Relaxed surfaces of Ba7Ga3 (P63mc)

Miller indices refer to the conventional cell with roughly a = 11.7 Å, c = 7.4 Å. A slab's termination, or an adsorbate's site, needn't be the most stable one. Unless it was free, the lattice is the bulk crystal's, which may come from another functional.

A (0001) slab (28 Ba and 12 Ga atoms, net moment 11.3 μB), relaxed in r2SCAN+rVV10 with the first 16 atoms held:
40
Lattice="11.8775 0 0 -5.9137 10.3006 0 0 0 30.4661" pbc="T T F"
Ga 3.345 1.933 13.038
Ga 5.952 6.437 13.038
Ga 8.567 1.917 13.062
Ba -3.61 8.967 13.536
Ba -0.002 2.623 13.556
Ba 3.688 8.996 13.556
Ba 5.97 0.806 15.008
Ba 8.237 4.722 15.008
Ba 3.654 4.761 15.06
Ba -0.004 6.879 15.406
Ga 0.012 3.863 16.791
Ga -2.603 8.384 16.815
Ga 2.619 8.367 16.791
Ba 2.276 1.304 17.309
Ba 9.574 1.334 17.289
Ba 5.966 7.677 17.309
Ba 0.027 6.861 8.149
Ba 2.396 1.385 9.808
Ba 9.495 1.38 9.817
Ga 0.014 3.803 9.829
Ba 5.955 7.533 9.808
Ga -2.628 8.398 9.827
Ga 2.673 8.395 9.829
Ba -2.375 5.483 11.357
Ba 2.379 5.499 11.403
Ba 0.026 9.63 11.357
Ba 5.952 3.431 11.676
Ba -2.291 5.55 18.758
Ba 2.305 5.542 18.779
Ba 0.01 9.524 18.758
Ba 5.972 3.419 19.279
Ga 3.373 1.937 20.58
Ga 8.537 1.934 20.625
Ba 0.008 2.557 20.619
Ga 5.963 6.411 20.58
Ba 3.75 9.021 20.619
Ba -3.692 9.014 20.658
Ba 5.953 0.887 22.595
Ba 3.743 4.71 22.584
Ba 8.159 4.697 22.595

A (10-10) slab (14 Ba and 6 Ga atoms, net moment 5.2 μB), relaxed in r2SCAN+rVV10 with the first 8 atoms held:
20
Lattice="7.506 0 0 0 11.8775 0 0 0 24.4884" pbc="T T F"
Ba 7.481 11.874 10.516
Ga 5.114 5.952 10.957
Ba 3.331 9.604 11.816
Ba 3.382 2.31 11.855
Ba 7.136 3.654 12.633
Ba 7.084 8.237 12.673
Ga 1.361 0.012 13.531
Ba 3.728 5.968 13.973
Ba 2.621 0.017 7.492
Ba 5.666 3.563 8.596
Ba 5.665 8.352 8.607
Ga 1.491 2.677 9.135
Ga 1.478 9.235 9.098
Ba 1.904 5.964 9.635
Ba 5.657 -0.001 14.854
Ga 5.244 3.287 15.353
Ga 5.231 8.606 15.39
Ba 1.913 2.401 15.893
Ba 1.912 9.489 15.881
Ba 6.374 5.946 16.996

A (10-11) slab (28 Ba and 12 Ga atoms, net moment 7.7 μB), relaxed in r2SCAN+rVV10 with the first 13 atoms held:
40
Lattice="11.8775 0 0 5.9137 12.7453 0 0 0 27.5579" pbc="T T F"
Ga 11.866 3.923 12.075
Ba 5.908 0.403 12.434
Ba 8.19 10.587 12.503
Ba 15.487 10.551 12.504
Ba 9.567 6.469 12.722
Ba 14.151 6.47 12.657
Ga 5.925 8.214 13.592
Ba 2.304 2.172 13.966
Ba 9.601 2.16 14
Ba 5.91 4.961 14.248
Ba 11.881 9.966 15.245
Ga 9.258 11.984 15.488
Ga 14.48 12.012 15.498
Ba 8.373 10.339 8.149
Ba 15.234 10.327 8.121
Ba 5.886 0.559 8.162
Ba 11.781 5.898 8.569
Ga 14.474 7.479 9.605
Ga 9.129 7.483 9.678
Ba 3.119 3.586 9.966
Ba 8.593 3.59 10.097
Ga 3.328 0.133 10.172
Ga 8.45 0.1 10.184
Ba 11.822 0.989 10.268
Ba 11.824 9.569 10.268
Ba 5.859 7.298 10.355
Ba 5.921 11.246 15.749
Ba 5.968 1.319 16.428
Ga 3.46 4.275 16.419
Ga 8.428 4.305 16.408
Ba 11.895 5.254 16.35
Ba 3.581 7.72 16.351
Ba 8.274 7.742 16.375
Ga 11.879 8.306 17.907
Ba 2.226 1.57 18.083
Ba 9.723 1.612 18.108
Ba 5.947 4.715 18.676
Ba 9.466 10.65 18.781
Ba 14.301 10.667 18.772
Ga 5.945 11.677 18.981

A (10-12) slab (42 Ba and 18 Ga atoms, net moment 16.2 μB), relaxed in r2SCAN+rVV10 with the first 22 atoms held:
60
Lattice="11.8775 0 0 -0.0501 21.9261 0 0 0 26.3023" pbc="T T F"
Ba 5.92 19.739 11.35
Ga 5.902 13.774 11.426
Ga 3.311 0.99 12.115
Ga 8.533 0.998 12.087
Ba 0.002 1.823 12.337
Ba 0.004 6.455 12.619
Ba 8.187 16.06 12.69
Ba 3.638 11.547 12.789
Ba 8.218 11.568 12.76
Ba 3.603 16.041 12.752
Ba 3.64 4.292 12.984
Ba 8.224 4.347 13.019
Ga 9.258 8.327 13.411
Ga 2.603 8.351 13.428
Ba 9.524 20.024 13.673
Ba 2.226 20.059 13.682
Ba 11.824 14.17 13.802
Ba 5.911 7.857 14.134
Ga -0.039 17.477 14.071
Ba 5.908 0.613 14.324
Ba 0.006 10.061 14.876
Ga 11.866 4.095 14.953
Ba 6.044 11.983 8.405
Ba 5.953 16.825 8.531
Ga 0.007 1.336 8.879
Ba 9.513 3.634 9.15
Ba 2.325 3.651 9.104
Ba 2.702 14.344 9.286
Ba 9.338 14.364 9.25
Ba 2.523 21.122 9.288
Ba 9.29 21.127 9.268
Ga 3.217 11.079 9.593
Ga 8.901 11.115 9.578
Ga 3.28 17.911 10.112
Ga 8.61 17.919 10.079
Ba 5.926 1.929 10.278
Ba 3.716 7.778 10.317
Ba 8.187 7.85 10.271
Ba 0.085 10.212 10.406
Ga 5.988 5.264 10.587
Ba 0 17.659 10.776
Ba 5.9 13.923 15.533
Ga 2.526 13.234 15.664
Ga 9.252 13.238 15.668
Ba 9.597 1.655 15.934
Ba 2.247 1.669 15.974
Ba 5.877 18.594 16.091
Ba 2.318 6.367 16.263
Ba 9.564 6.382 16.294
Ba 2.167 16.71 16.603
Ba 9.585 16.703 16.576
Ba 8.225 10.201 16.839
Ga 3.287 20.399 16.815
Ga 8.46 20.394 16.806
Ba 3.624 10.203 16.872
Ga 5.931 7.633 17.33
Ba 5.938 4.41 17.428
Ba 11.808 19.999 17.455
Ba 11.819 13.073 17.852
Ba 5.879 21.605 18.551

A (0001) slab (14 Ba and 6 Ga atoms, net moment 5.2 μB), relaxed in RPBE with the first 4 atoms held:
20
Lattice="12.2018 0 0 -6.1009 10.5665 0 0 0 23.1505" pbc="T T F"
Ba 6.101 0.855 11.356
Ba 3.79 4.856 11.354
Ba 8.412 4.856 11.354
Ba 0 7.045 11.794
Ba 6.101 3.521 8.08
Ga 3.368 1.944 9.776
Ga 8.834 1.944 9.776
Ba 0 2.795 9.824
Ga 6.101 6.678 9.774
Ba -3.681 9.17 9.824
Ba 3.681 9.17 9.824
Ga 0 3.959 13.114
Ga -2.673 8.588 13.115
Ga 2.673 8.588 13.115
Ba 2.314 1.337 13.255
Ba 9.888 1.337 13.255
Ba 6.101 7.894 13.254
Ba -2.193 5.778 15.147
Ba 2.193 5.778 15.147
Ba 0 9.577 15.149

A (0001) slab with N added as an adsorbate (14 Ba, 6 Ga and 1 N atoms, net moment 6.4 μB), relaxed in RPBE with the first 11 atoms held:
21
Lattice="-6.1009 10.5665 0 -6.1009 -10.5665 0 0 0 23.1505" pbc="T T F"
Ba -6.101 3.521 6.83
Ga -8.834 1.944 8.526
Ga -3.368 1.944 8.526
Ga -6.101 6.678 8.524
Ba -6.101 -7.772 8.574
Ba -9.782 -1.396 8.574
Ba -2.42 -1.396 8.574
Ba -6.101 0.855 10.106
Ba -8.412 4.856 10.104
Ba -3.79 4.856 10.104
Ba -6.101 -3.521 10.544
Ga -6.089 -6.719 11.734
Ga -8.877 -1.933 11.734
Ga -3.337 -1.912 11.734
Ba -9.892 1.327 12.016
Ba -2.303 1.337 12.016
Ba -6.107 7.903 12.015
Ba -8.129 -4.7 14.076
Ba -4.066 -4.689 14.076
Ba -6.107 -1.176 14.077
N -6.1 -3.521 14.262
